Relaxed structures: Pnma LaInO3(001) on Pm-3m SrZrO3(110)

1 cell of LaInO3(001) on 2 of SrZrO3(110), with [100] along [1-10]; the film is strained by +0.6% and −1.5% in the plane and +0.4% along its normal. The learned potential PET-MAD placed the film on the substrate, for up to three pairs of terminations. DFT then relaxed up to 6 Å on each side of the interface, with the rest of the substrate held and the rest of the film rigid, and the same atoms of each slab alone.

The strained slab of Pnma LaInO3(001) alone (14 In, 14 La and 42 O atoms), relaxed in r2SCAN+rVV10:
70
Lattice="0 5.8546 0 -8.2797 0 0 0 0 32" pbc="T T F"
O -6.383 1.983 6.525
O -1.885 1.982 6.523
O -4.134 0.201 6.934
La -4.132 2.642 7.285
La -8.274 3.009 7.309
In -6.181 0.102 7.439
In -2.087 0.101 7.439
O -8.274 5.487 7.688
O -5.731 4.106 8.465
O -2.534 4.106 8.466
O -5.844 1.07 9.292
O -2.426 1.072 9.29
O -8.274 2.651 9.6
In -6.199 2.933 10.24
In -2.068 2.931 10.244
La -4.134 5.542 10.155
La -8.274 0.288 10.348
O -4.134 3.176 10.87
O -6.725 4.666 11.393
O -1.54 4.663 11.396
O -6.701 1.76 11.996
O -1.562 1.75 11.992
O -4.138 0.242 12.473
La -8.265 3.229 13.038
In -6.203 5.847 13.124
In -2.063 5.846 13.124
La -4.14 2.61 13.213
O -8.267 5.597 13.775
O -5.709 4.078 14.253
O -2.564 4.089 14.26
O -5.705 1.152 14.867
O -2.561 1.16 14.864
O -8.268 2.672 15.346
La -4.138 5.536 15.909
In -6.204 2.919 15.999
In -2.064 2.917 15.999
La -8.265 0.302 16.083
O -4.139 3.167 16.649
O -6.697 4.689 17.125
O -1.565 4.678 17.13
O -6.701 1.76 17.742
O -1.562 1.75 17.738
O -4.138 0.242 18.22
La -8.265 3.229 18.785
In -6.203 5.847 18.87
In -2.063 5.846 18.871
La -4.14 2.61 18.96
O -8.267 5.597 19.522
O -5.709 4.078 20
O -2.564 4.089 20.007
O -5.666 1.178 20.591
O -2.599 1.179 20.591
O -8.274 2.652 21.103
La -4.131 5.532 21.64
In -2.053 2.9 21.75
In -6.215 2.898 21.752
La -8.275 0.302 21.867
O -4.134 3.191 22.398
O -6.564 4.76 22.697
O -1.706 4.76 22.703
O -6.676 1.736 23.527
O -1.601 1.74 23.532
O -4.136 0.34 24.293
In -6.221 5.743 24.557
In -2.046 5.745 24.561
La -4.127 2.834 24.676
La -8.273 3.218 24.731
O -8.274 5.645 25.02
O -6.024 3.863 25.474
O -2.239 3.868 25.48
